Relaxed structures from a DFT study of a vacancy of Ga in InGaAs2 (P-4m2)

They can include metastable forms and reference structures, such as a clean host or a free molecule. Learned potentials proposed many of the starting structures, and made any amorphous part.

A periodic cell (As108Ga53In54, charge -3), relaxed in HSE06:
215
Lattice="12.459 -12.459 0 12.459 12.459 0 0 0 17.7673" pbc="T T T"
In 12.46 -4.185 0.017
In 16.613 -4.185 0.017
In 4.153 -4.109 0.022
In 8.307 -4.149 0.003
In 12.457 -0.004 0
In 16.616 -0.004 0
In 12.457 4.165 0.001
In 16.616 4.165 0.001
In 8.307 8.309 0.003
In 12.461 8.35 0.022
In 12.445 -12.327 0.1
In 12.441 -8.424 0.091
In 4.169 0.132 0.1
In 4.173 4.035 0.091
As 8.311 -6.229 1.594
As 12.478 -6.25 1.599
As 16.595 -6.25 1.599
As 8.302 -2.07 1.594
As 12.46 -2.081 1.59
As 16.613 -2.081 1.59
As 20.771 -2.07 1.594
As 4.133 -2.045 1.606
As 8.327 2.08 1.593
As 12.467 2.08 1.589
As 16.606 2.08 1.589
As 20.746 2.08 1.593
As 8.303 6.23 1.594
As 12.461 6.242 1.591
As 16.612 6.242 1.591
As 12.481 10.414 1.606
As 12.63 -10.369 1.785
As 3.983 2.09 1.786
Ga 10.445 -10.383 2.856
Ga 6.169 2.076 2.856
Ga 10.406 -6.255 2.958
Ga 6.233 -6.228 2.96
Ga 6.208 -2.054 2.96
Ga 10.381 -2.082 2.959
Ga 14.537 -2.081 2.965
Ga 18.692 -2.082 2.959
Ga 10.389 2.075 2.953
Ga 14.537 2.073 2.96
Ga 18.684 2.075 2.953
Ga 6.208 6.203 2.958
Ga 10.381 6.231 2.96
Ga 14.537 6.226 2.967
Ga 10.406 10.405 2.96
Ga 14.536 -6.311 3.054
Ga 2.078 -2.008 3.067
As 14.536 -8.502 4.127
As 2.078 0.178 4.144
As 10.404 -8.327 4.317
As 10.386 -4.16 4.324
As 18.687 -4.16 4.324
As 6.228 -4.148 4.325
As 14.537 -4.149 4.319
As 6.209 0.021 4.318
As 10.378 -0.001 4.328
As 14.537 0.001 4.328
As 18.695 -0.001 4.328
As 22.864 0.021 4.318
As 6.21 4.132 4.317
As 14.537 4.145 4.329
As 10.378 4.152 4.329
As 18.695 4.152 4.329
As 10.386 8.311 4.325
As 14.537 8.29 4.326
In 12.584 -8.296 5.817
In 16.489 -8.296 5.817
In 0.122 -0.015 5.825
In 4.033 -0.015 5.825
In 8.341 -8.304 5.9
In 8.307 -4.151 5.915
In 12.468 -4.166 5.919
In 16.605 -4.166 5.919
In 4.148 -4.14 5.923
In 8.273 0.003 5.9
In 12.454 -0.003 5.918
In 16.619 -0.003 5.918
In 20.8 0.003 5.9
In 8.273 4.155 5.9
In 12.454 4.159 5.919
In 16.619 4.159 5.919
In 8.307 8.308 5.915
In 12.467 8.319 5.923
As 12.47 -10.382 7.452
As 12.46 -6.255 7.495
As 16.613 -6.255 7.495
As 8.309 -6.231 7.513
As 4.155 -2.054 7.503
As 8.305 -2.071 7.512
As 12.459 -2.08 7.514
As 16.615 -2.08 7.514
As 20.769 -2.071 7.512
As 4.144 2.077 7.452
As 8.299 2.079 7.506
As 12.457 2.077 7.514
As 16.616 2.077 7.514
As 20.775 2.079 7.506
As 8.305 6.228 7.513
As 12.458 6.234 7.518
As 16.615 6.234 7.518
As 12.459 10.405 7.503
Ga 10.421 -10.385 8.843
Ga 2.078 2.073 8.828
Ga 6.193 2.074 8.843
Ga 6.235 -6.23 8.881
Ga 10.397 -6.238 8.869
Ga 14.537 -6.238 8.861
Ga 18.676 -6.238 8.869
Ga 2.078 -2.076 8.866
Ga 6.219 -2.075 8.873
Ga 10.38 -2.082 8.879
Ga 14.537 -2.085 8.88
Ga 18.693 -2.082 8.879
Ga 10.371 2.074 8.874
Ga 14.537 2.074 8.879
Ga 18.702 2.074 8.874
Ga 10.379 6.229 8.881
Ga 14.537 6.231 8.883
Ga 10.395 10.384 8.873
As 10.393 -8.315 10.24
As 14.537 -8.316 10.235
As 10.386 -4.159 10.248
As 14.537 -4.161 10.246
As 18.687 -4.16 10.248
As 2.078 0.006 10.237
As 6.221 0.006 10.241
As 10.38 -0.001 10.248
As 14.537 -0.003 10.249
As 18.693 -0.002 10.248
As 22.852 0.006 10.241
As 6.221 4.144 10.24
As 10.379 4.15 10.249
As 18.694 4.15 10.249
As 6.229 -4.152 10.251
As 14.537 4.151 10.25
As 10.385 8.307 10.251
As 14.537 8.309 10.251
In 12.469 -12.447 11.843
In 8.32 -8.306 11.838
In 12.469 -8.313 11.842
In 12.464 -4.164 11.846
In 16.61 -4.164 11.846
In 4.151 -4.135 11.85
In 8.309 -4.149 11.842
In 20.764 -4.15 11.842
In 4.145 0.012 11.843
In 8.296 0.005 11.837
In 12.457 -0.001 11.842
In 16.616 -0.001 11.842
In 20.778 0.005 11.837
In 4.145 4.146 11.842
In 8.294 4.153 11.838
In 12.457 4.16 11.844
In 16.616 4.16 11.844
In 12.463 8.324 11.85
As 8.308 -6.228 13.435
As 12.467 -6.237 13.445
As 16.606 -6.237 13.445
As 4.147 -2.062 13.448
As 8.304 -2.072 13.436
As 12.461 -2.079 13.436
As 16.612 -2.079 13.436
As 20.769 -2.072 13.436
As 8.304 2.079 13.437
As 12.461 2.079 13.436
As 16.612 2.079 13.436
As 20.769 2.079 13.436
As 8.306 6.231 13.435
As 12.462 6.239 13.438
As 16.611 6.239 13.438
As 12.467 10.397 13.448
As 12.467 -10.379 13.451
As 4.147 2.08 13.451
Ga 10.385 -10.384 14.82
Ga 14.537 -6.27 14.842
Ga 6.231 -6.224 14.806
Ga 10.386 -6.242 14.811
Ga 6.227 -2.063 14.815
Ga 10.383 -2.082 14.804
Ga 14.537 -2.092 14.811
Ga 18.69 -2.082 14.804
Ga 22.846 -2.063 14.815
Ga 2.078 -2.035 14.847
Ga 6.229 2.075 14.82
Ga 10.381 2.076 14.804
Ga 14.537 2.076 14.807
Ga 18.692 2.075 14.803
Ga 6.228 6.217 14.811
Ga 10.383 6.235 14.806
Ga 14.537 6.244 14.814
Ga 2.078 2.077 14.857
As 10.402 -8.304 16.182
As 14.537 -8.317 16.235
As 10.387 -4.156 16.173
As 14.537 -4.163 16.179
As 18.686 -4.156 16.173
As 6.226 -4.149 16.175
As 2.078 0.015 16.239
As 6.208 0.001 16.187
As 10.382 -0.003 16.169
As 14.537 -0.004 16.171
As 18.691 -0.003 16.169
As 22.865 0.001 16.187
As 6.212 4.154 16.182
As 10.383 4.155 16.169
As 14.537 4.157 16.172
As 18.69 4.155 16.169
As 10.388 8.31 16.175
As 14.537 8.318 16.183
In 8.317 -8.309 17.763
In 8.297 0.01 17.764
In 20.777 0.01 17.764
In 8.297 4.15 17.763

A periodic cell (As108Ga53In54, charge -2, net moment 1 μB), relaxed in HSE06:
215
Lattice="12.459 -12.459 0 12.459 12.459 0 0 0 17.7673" pbc="T T T"
In 8.307 -4.151 0.003
In 12.46 -4.189 0.021
In 16.611 -4.189 0.021
In 20.763 -4.151 0.003
In 4.157 -4.136 0
In 12.457 -0.008 0.001
In 16.614 -0.008 0.001
In 12.455 8.323 0
In 12.44 -12.329 0.081
In 12.465 -8.434 0.123
In 4.172 0.13 0.081
In 4.147 4.025 0.123
As 12.478 -6.253 1.612
As 16.593 -6.253 1.612
As 8.31 -6.229 1.594
As 4.157 -2.058 1.573
As 8.302 -2.071 1.594
As 12.459 -2.085 1.592
As 16.611 -2.085 1.592
As 20.768 -2.071 1.594
As 8.328 2.081 1.59
As 12.465 2.077 1.589
As 16.605 2.077 1.589
As 20.743 2.081 1.59
As 8.302 6.23 1.594
As 12.458 6.235 1.588
As 16.613 6.235 1.588
As 12.455 10.401 1.572
As 12.633 -10.412 1.817
As 3.979 2.047 1.817
Ga 10.431 -10.375 2.859
Ga 6.181 2.084 2.859
Ga 14.535 10.357 2.937
Ga 10.4 -6.254 2.962
Ga 6.233 -6.234 2.956
Ga 6.215 -2.072 2.962
Ga 10.381 -2.084 2.96
Ga 14.535 -2.081 2.966
Ga 18.689 -2.084 2.96
Ga 10.389 2.075 2.956
Ga 14.535 2.073 2.959
Ga 18.682 2.075 2.955
Ga 6.212 6.205 2.962
Ga 10.379 6.225 2.956
Ga 14.535 6.216 2.954
Ga 10.397 10.387 2.962
Ga 14.535 -6.302 3.065
As 14.535 -8.498 4.136
As 10.399 -8.325 4.321
As 6.234 -4.156 4.326
As 10.387 -4.159 4.326
As 18.684 -4.159 4.326
As 14.535 -4.145 4.328
As 2.076 -0.054 4.299
As 6.249 0.019 4.301
As 10.386 -0.002 4.327
As 14.535 0.002 4.328
As 18.685 -0.002 4.327
As 22.821 0.019 4.301
As 6.213 4.134 4.321
As 14.535 4.147 4.329
As 10.378 4.151 4.33
As 18.693 4.151 4.33
As 10.378 8.303 4.326
As 14.535 8.286 4.325
In 12.579 -8.264 5.815
In 16.492 -8.264 5.815
In 12.45 -12.416 5.874
In 8.335 -8.301 5.904
In 8.312 -4.151 5.919
In 12.466 -4.155 5.924
In 16.605 -4.155 5.924
In 20.758 -4.151 5.919
In 4.155 -4.139 5.915
In 4.161 0.043 5.874
In 8.299 0.003 5.912
In 12.458 0.001 5.922
In 16.612 0.001 5.922
In 20.772 0.003 5.912
In 8.277 4.158 5.904
In 12.454 4.161 5.919
In 16.617 4.161 5.919
In 12.457 8.32 5.915
As 12.464 -10.337 7.472
As 8.308 -6.229 7.516
As 12.458 -6.241 7.504
As 16.613 -6.241 7.504
As 8.309 -2.072 7.516
As 12.458 -2.073 7.521
As 16.612 -2.073 7.521
As 20.762 -2.072 7.516
As 4.151 -2.049 7.494
As 4.147 2.122 7.472
As 8.302 2.083 7.51
As 12.457 2.083 7.516
As 16.613 2.083 7.516
As 20.768 2.083 7.51
As 8.303 6.23 7.516
As 12.458 6.24 7.515
As 16.613 6.24 7.515
As 12.461 10.41 7.494
Ga 2.076 2.076 8.845
Ga 10.404 -10.375 8.857
Ga 6.234 -6.225 8.881
Ga 10.394 -6.233 8.875
Ga 14.535 -6.23 8.867
Ga 18.677 -6.233 8.875
Ga 2.076 -2.058 8.867
Ga 6.227 -2.066 8.875
Ga 10.383 -2.079 8.888
Ga 14.535 -2.081 8.887
Ga 18.687 -2.079 8.888
Ga 22.844 -2.066 8.875
Ga 6.207 2.084 8.857
Ga 10.374 2.078 8.878
Ga 14.535 2.078 8.881
Ga 18.696 2.078 8.878
Ga 10.378 6.234 8.881
Ga 14.535 6.237 8.881
As 10.39 -8.308 10.248
As 14.535 -8.31 10.239
As 2.076 0.012 10.243
As 6.221 0.011 10.243
As 22.85 0.011 10.243
As 6.222 4.151 10.248
As 10.38 4.156 10.25
As 14.535 4.158 10.249
As 18.691 4.156 10.25
As 14.535 8.32 10.242
As 10.386 -4.158 10.255
As 14.535 -4.159 10.254
As 18.685 -4.158 10.255
As 6.227 -4.146 10.25
As 10.379 0.003 10.253
As 14.535 0.002 10.252
As 18.691 0.003 10.253
As 10.385 8.313 10.25
In 12.464 -12.445 11.848
In 8.314 -8.304 11.842
In 12.468 -8.312 11.847
In 16.603 -8.312 11.847
In 8.309 -4.151 11.848
In 20.761 -4.151 11.848
In 4.149 -4.133 11.846
In 4.148 0.014 11.848
In 8.297 0.007 11.842
In 12.458 -0.001 11.846
In 16.613 -0.001 11.846
In 20.774 0.007 11.842
In 8.297 4.155 11.842
In 12.457 4.16 11.843
In 16.614 4.16 11.843
In 12.463 8.326 11.846
In 12.463 -4.166 11.855
In 16.607 -4.166 11.855
As 8.316 -6.232 13.443
As 4.146 -2.062 13.447
As 8.304 -2.072 13.438
As 12.461 -2.08 13.44
As 16.61 -2.08 13.44
As 20.767 -2.072 13.438
As 8.301 2.081 13.44
As 12.459 2.08 13.437
As 16.611 2.08 13.437
As 20.769 2.081 13.44
As 8.296 6.227 13.443
As 12.46 6.24 13.433
As 16.611 6.24 13.433
As 12.466 10.397 13.447
As 12.466 -10.378 13.454
As 12.469 -6.241 13.454
As 16.602 -6.241 13.454
As 4.146 2.081 13.454
Ga 10.384 -10.382 14.823
Ga 10.395 -6.251 14.827
Ga 6.232 -6.228 14.801
Ga 6.226 -2.066 14.812
Ga 10.383 -2.084 14.807
Ga 14.535 -2.092 14.814
Ga 18.687 -2.084 14.807
Ga 22.844 -2.066 14.812
Ga 2.076 -2.04 14.841
Ga 6.227 2.077 14.823
Ga 10.38 2.074 14.804
Ga 14.535 2.073 14.807
Ga 18.691 2.074 14.804
Ga 6.217 6.208 14.827
Ga 10.379 6.231 14.801
Ga 14.535 6.238 14.806
Ga 14.535 -6.271 14.853
Ga 2.076 2.071 14.855
As 10.417 -8.318 16.208
As 14.535 -8.33 16.245
As 6.232 -4.153 16.168
As 10.388 -4.159 16.177
As 14.535 -4.165 16.185
As 18.683 -4.159 16.177
As 2.076 0.01 16.234
As 6.213 0 16.184
As 10.382 -0.004 16.17
As 14.535 -0.006 16.173
As 18.688 -0.004 16.171
As 22.858 0 16.184
As 6.195 4.141 16.208
As 10.381 4.155 16.167
As 14.535 4.155 16.169
As 18.69 4.155 16.167
As 10.379 8.306 16.168
As 14.535 8.312 16.173
In 8.313 -8.307 17.762
In 8.299 0.009 17.763
In 20.772 0.009 17.763
In 8.299 4.152 17.762
In 12.456 4.157 17.764
In 16.615 4.157 17.764

A periodic cell (As108Ga53In54, charge -1), relaxed in HSE06:
215
Lattice="12.459 -12.459 0 12.459 12.459 0 0 0 17.7673" pbc="T T T"
In 8.304 -8.305 0.001
In 12.461 -8.305 0.001
In 4.151 -4.147 0.006
In 8.304 -4.149 0.001
In 12.462 -4.149 0.001
In 16.614 -4.147 0.006
In 0.002 -0.002 0.008
In 4.153 0.003 -0.001
In 8.304 0.008 0.006
In 12.461 0.008 0.007
In 16.612 0.003 -0.001
In 20.763 -0.002 0.008
In 4.155 4.153 0.004
In 8.31 4.152 0.048
In 12.455 4.152 0.048
In 16.61 4.153 0.004
In 8.319 8.321 0.051
In 12.446 8.321 0.051
As 12.459 -10.377 1.596
As 8.309 -6.227 1.594
As 12.456 -6.227 1.594
As 16.595 -6.227 1.593
As 4.156 -2.07 1.596
As 8.306 -2.076 1.595
As 12.459 -2.076 1.595
As 16.609 -2.07 1.596
As 20.782 -2.052 1.622
As 4.151 2.077 1.596
As 8.321 2.06 1.615
As 12.444 2.06 1.615
As 16.614 2.077 1.596
As 20.765 2.082 1.596
As 8.257 6.232 1.625
As 12.509 6.233 1.624
As 16.629 6.232 1.593
As 12.442 10.408 1.622
Ga 10.383 -10.381 2.966
Ga 6.239 -6.232 2.971
Ga 10.383 -6.232 2.969
Ga 14.526 -6.232 2.971
Ga 18.663 -6.232 2.985
Ga 6.231 -2.075 2.964
Ga 10.383 -2.082 2.965
Ga 14.534 -2.075 2.964
Ga 18.692 -2.089 2.959
Ga 2.076 2.071 2.965
Ga 6.235 2.084 2.957
Ga 14.53 2.084 2.957
Ga 18.69 2.071 2.965
Ga 14.562 6.227 2.985
Ga 14.532 10.37 2.959
Ga 10.383 2.117 3.053
Ga 10.383 10.328 3.068
As 10.382 4.339 4.071
As 10.383 8.101 4.071
As 10.383 -8.304 4.333
As 14.541 -8.309 4.334
As 6.223 -4.153 4.333
As 10.383 -4.158 4.332
As 14.542 -4.153 4.333
As 18.707 -4.15 4.343
As 2.074 -0.005 4.331
As 6.232 0.002 4.33
As 10.383 -0.02 4.333
As 14.534 0.002 4.33
As 18.691 -0.005 4.331
As 22.842 0.016 4.333
As 6.246 4.147 4.343
As 14.52 4.147 4.343
As 18.683 4.15 4.334
As 14.517 8.309 4.343
In 8.438 4.162 5.816
In 12.327 4.162 5.816
In 8.445 8.307 5.814
In 12.32 8.307 5.815
In 12.462 -8.307 5.926
In 8.302 -4.148 5.925
In 12.463 -4.148 5.925
In 16.63 -4.147 5.923
In 4.153 0.002 5.919
In 8.311 0.008 5.926
In 12.454 0.008 5.926
In 16.612 0.002 5.919
In 20.771 -0.005 5.928
In 4.169 4.152 5.924
In 16.596 4.152 5.924
In 20.762 4.152 5.926
In 16.594 8.312 5.923
In 12.453 12.454 5.928
As 12.462 -10.382 7.521
As 8.303 -6.227 7.519
As 12.462 -6.227 7.519
As 16.619 -6.227 7.514
As 4.151 -2.072 7.52
As 8.303 -2.073 7.521
As 12.462 -2.073 7.521
As 16.614 -2.072 7.52
As 20.775 -2.107 7.485
As 4.155 2.077 7.52
As 8.319 2.109 7.484
As 12.446 2.109 7.484
As 16.61 2.077 7.52
As 20.762 2.077 7.521
As 8.326 6.233 7.451
As 12.439 6.233 7.451
As 16.605 6.232 7.514
As 12.449 10.352 7.485
Ga 6.265 6.228 8.843
Ga 10.383 6.226 8.838
Ga 14.5 6.228 8.843
Ga 10.383 -6.231 8.883
Ga 14.545 -6.231 8.882
Ga 6.226 -2.076 8.886
Ga 10.383 -2.076 8.885
Ga 14.539 -2.076 8.886
Ga 18.708 -2.09 8.864
Ga 2.079 2.072 8.886
Ga 6.248 2.088 8.864
Ga 10.383 2.077 8.865
Ga 14.517 2.088 8.864
Ga 18.686 2.072 8.886
Ga 22.842 2.071 8.885
Ga 18.68 6.228 8.882
Ga 10.383 10.377 8.862
Ga 14.516 10.369 8.864
As 18.702 -4.164 10.237
As 2.072 -0.012 10.244
As 6.236 0.008 10.245
As 10.383 0.004 10.248
As 14.529 0.008 10.245
As 18.693 -0.012 10.244
As 22.842 -0.008 10.246
As 6.243 4.162 10.237
As 10.383 4.158 10.235
As 14.522 4.162 10.237
As 10.383 8.298 10.233
As 14.523 8.295 10.237
As 10.383 -8.307 10.252
As 14.541 -8.307 10.253
As 6.224 -4.155 10.254
As 10.383 -4.154 10.253
As 14.541 -4.155 10.254
As 18.683 4.152 10.253
In 8.303 -8.304 11.843
In 12.462 -8.304 11.843
In 16.628 -4.155 11.836
In 8.303 -4.15 11.844
In 12.462 -4.15 11.844
In 4.152 0.002 11.835
In 8.309 0.008 11.845
In 12.457 0.008 11.845
In 16.613 0.002 11.835
In 20.767 -0.003 11.842
In 4.168 4.159 11.836
In 8.316 4.16 11.839
In 12.449 4.16 11.839
In 16.597 4.159 11.836
In 8.316 8.303 11.837
In 12.449 8.303 11.837
In 16.596 8.303 11.836
In 12.457 12.456 11.842
As 12.459 -10.382 13.436
As 8.304 -6.227 13.439
As 12.461 -6.227 13.439
As 16.623 -6.228 13.441
As 4.146 -2.079 13.435
As 8.305 -2.072 13.438
As 12.46 -2.072 13.438
As 16.619 -2.079 13.435
As 20.77 -2.08 13.439
As 4.158 2.08 13.433
As 8.311 2.085 13.441
As 12.454 2.085 13.441
As 16.607 2.08 13.433
As 20.765 2.077 13.436
As 8.314 6.232 13.445
As 12.451 6.232 13.445
As 16.601 6.231 13.441
As 12.454 10.379 13.439
Ga 10.383 -6.231 14.807
Ga 14.542 -6.231 14.804
Ga 6.225 -2.078 14.802
Ga 10.383 -2.074 14.808
Ga 14.54 -2.078 14.802
Ga 18.698 -2.079 14.809
Ga 2.08 2.074 14.8
Ga 6.234 2.076 14.807
Ga 10.383 2.083 14.82
Ga 14.531 2.076 14.807
Ga 18.685 2.074 14.8
Ga 22.842 2.071 14.807
Ga 6.241 6.227 14.817
Ga 10.383 6.226 14.83
Ga 14.524 6.227 14.817
Ga 18.682 6.228 14.804
Ga 10.383 10.376 14.817
Ga 14.527 10.38 14.809
As 10.383 -8.308 16.173
As 14.538 -8.307 16.171
As 6.226 -4.154 16.172
As 10.383 -4.154 16.174
As 14.539 -4.154 16.172
As 18.7 -4.157 16.19
As 2.075 0.001 16.172
As 6.23 -0.003 16.171
As 10.383 -0.001 16.178
As 14.535 -0.003 16.171
As 18.69 0.001 16.172
As 22.842 0 16.178
As 6.238 4.151 16.185
As 10.383 4.152 16.202
As 14.527 4.151 16.185
As 18.686 4.151 16.171
As 10.383 8.307 16.198
As 14.524 8.302 16.19

A periodic cell (As108Ga53In54, charge -1), relaxed in HSE06:
215
Lattice="12.459 -12.459 0 12.459 12.459 0 0 0 17.7673" pbc="T T T"
In 8.308 -8.302 0.01
In 8.306 -4.152 0.003
In 12.457 -4.157 0.013
In 16.613 -4.157 0.013
In 4.155 -4.147 0.011
In 8.304 -0.002 0.008
In 12.457 -0.001 0.005
In 16.614 -0.001 0.005
In 20.767 -0.002 0.008
In 8.304 4.157 0.01
In 12.456 4.155 0.005
In 16.614 4.155 0.005
In 8.306 8.307 0.003
In 12.457 8.312 0.011
In 12.471 -8.292 0.055
In 16.599 -8.292 0.055
In 0.003 -0.004 0.051
In 4.149 -0.003 0.052
As 12.405 -10.382 1.626
As 8.303 -6.225 1.601
As 12.476 -6.206 1.626
As 16.595 -6.206 1.626
As 4.137 -2.095 1.62
As 8.308 -2.078 1.6
As 12.459 -2.072 1.6
As 16.611 -2.073 1.6
As 20.762 -2.078 1.6
As 4.206 2.078 1.627
As 8.324 2.078 1.598
As 12.462 2.078 1.598
As 16.608 2.077 1.598
As 20.747 2.077 1.597
As 8.309 6.234 1.601
As 12.459 6.228 1.599
As 16.611 6.228 1.599
As 12.474 10.364 1.62
Ga 6.228 -6.23 2.969
Ga 10.386 -6.244 2.963
Ga 6.224 -2.071 2.962
Ga 10.383 -2.084 2.969
Ga 14.535 -2.077 2.971
Ga 18.687 -2.084 2.969
Ga 6.257 2.072 2.99
Ga 10.392 2.072 2.975
Ga 14.535 2.072 2.973
Ga 18.678 2.072 2.975
Ga 22.814 2.072 2.989
Ga 6.226 6.215 2.963
Ga 10.384 6.229 2.969
Ga 14.535 6.222 2.969
Ga 10.387 10.388 2.962
Ga 14.536 -6.286 3.072
Ga 2.077 -2.036 3.058
As 14.535 -8.515 4.074
As 2.076 0.187 4.073
As 10.401 -8.305 4.347
As 6.227 -4.152 4.334
As 10.385 -4.16 4.335
As 18.685 -4.16 4.335
As 14.535 -4.139 4.337
As 6.213 -0.008 4.347
As 10.377 -0.005 4.338
As 14.535 0 4.337
As 18.694 -0.005 4.338
As 22.857 -0.008 4.347
As 14.535 4.146 4.337
As 6.211 4.154 4.348
As 10.376 4.152 4.338
As 18.694 4.152 4.337
As 10.384 8.307 4.334
As 14.535 8.285 4.337
In 12.598 -8.307 5.818
In 16.472 -8.307 5.818
In 0.133 0.008 5.819
In 4.02 0.008 5.819
In 8.323 -8.301 5.927
In 8.306 -4.153 5.924
In 12.465 -4.16 5.932
In 16.606 -4.16 5.932
In 4.148 -4.146 5.93
In 8.29 -0.003 5.929
In 12.456 -0.003 5.93
In 16.615 -0.003 5.93
In 20.781 -0.003 5.929
In 8.288 4.158 5.927
In 12.455 4.156 5.929
In 16.616 4.156 5.929
In 8.305 8.306 5.924
In 12.464 8.313 5.93
As 12.479 -10.381 7.455
As 12.469 -6.262 7.489
As 16.602 -6.262 7.489
As 8.308 -6.227 7.524
As 8.304 -2.078 7.524
As 12.456 -2.078 7.525
As 16.615 -2.078 7.525
As 20.767 -2.078 7.524
As 4.14 -2.045 7.488
As 4.133 2.078 7.455
As 8.299 2.077 7.518
As 12.456 2.077 7.523
As 16.615 2.077 7.523
As 20.772 2.078 7.518
As 8.304 6.232 7.524
As 12.456 6.232 7.525
As 16.615 6.232 7.525
As 12.472 10.414 7.488
Ga 10.418 -10.385 8.847
Ga 2.077 2.071 8.842
Ga 6.193 2.073 8.847
Ga 6.232 -6.23 8.89
Ga 10.402 -6.245 8.868
Ga 14.535 -6.236 8.866
Ga 18.669 -6.245 8.868
Ga 2.077 -2.077 8.869
Ga 6.211 -2.066 8.868
Ga 10.38 -2.083 8.89
Ga 14.535 -2.084 8.889
Ga 18.691 -2.083 8.89
Ga 10.373 2.073 8.886
Ga 14.535 2.073 8.888
Ga 18.697 2.073 8.886
Ga 10.379 6.229 8.89
Ga 14.535 6.228 8.889
Ga 10.401 10.393 8.868
As 10.395 -8.318 10.241
As 14.535 -8.316 10.238
As 10.387 -4.167 10.248
As 18.684 -4.167 10.248
As 6.222 -4.146 10.249
As 2.076 0.003 10.239
As 6.216 0.007 10.241
As 22.855 0.007 10.241
As 6.216 4.14 10.241
As 10.389 8.313 10.249
As 14.535 -4.163 10.25
As 10.377 -0.003 10.257
As 14.535 -0.003 10.256
As 18.694 -0.003 10.257
As 10.377 4.15 10.258
As 14.535 4.15 10.257
As 18.694 4.149 10.258
As 14.535 8.308 10.252
In 8.322 -8.31 11.84
In 12.469 -8.311 11.841
In 16.601 -8.311 11.841
In 8.306 -4.153 11.839
In 12.461 -4.158 11.846
In 16.61 -4.158 11.846
In 4.15 -4.146 11.849
In 0.01 0.005 11.843
In 4.143 0.005 11.843
In 8.291 0.004 11.84
In 12.456 0 11.848
In 16.615 0 11.848
In 20.78 0.004 11.84
In 8.29 4.149 11.84
In 12.456 4.155 11.848
In 16.615 4.155 11.848
In 8.305 8.306 11.839
In 12.461 8.313 11.849
As 12.466 -10.381 13.449
As 8.312 -6.233 13.439
As 12.464 -6.235 13.443
As 16.607 -6.235 13.443
As 4.148 -2.07 13.445
As 8.301 -2.075 13.437
As 12.459 -2.078 13.44
As 16.612 -2.078 13.44
As 20.77 -2.075 13.437
As 4.145 2.077 13.449
As 8.295 2.076 13.446
As 12.457 2.077 13.444
As 16.614 2.077 13.443
As 20.776 2.076 13.445
As 8.299 6.225 13.44
As 12.458 6.232 13.442
As 16.612 6.232 13.442
As 12.464 10.389 13.445
Ga 10.394 -10.387 14.821
Ga 6.234 -6.233 14.806
Ga 10.391 -6.234 14.813
Ga 14.535 -6.238 14.822
Ga 18.679 -6.234 14.813
Ga 2.076 -2.072 14.824
Ga 6.225 -2.079 14.811
Ga 10.379 -2.08 14.804
Ga 14.535 -2.084 14.811
Ga 18.692 -2.081 14.804
Ga 2.076 2.071 14.834
Ga 6.218 2.072 14.821
Ga 10.376 2.073 14.808
Ga 14.535 2.073 14.811
Ga 18.694 2.073 14.808
Ga 10.378 6.226 14.807
Ga 14.535 6.23 14.812
Ga 10.387 10.38 14.811
As 10.393 -8.311 16.194
As 14.535 -8.307 16.202
As 6.228 -4.158 16.175
As 10.384 -4.154 16.176
As 14.535 -4.155 16.183
As 18.687 -4.154 16.176
As 2.076 -0.003 16.206
As 6.221 -0.004 16.189
As 10.38 -0.003 16.175
As 14.535 -0.004 16.177
As 18.691 -0.003 16.175
As 22.849 -0.004 16.189
As 6.218 4.147 16.194
As 10.379 4.15 16.176
As 18.692 4.15 16.176
As 14.535 4.151 16.178
As 10.383 8.301 16.175
As 14.535 8.303 16.182
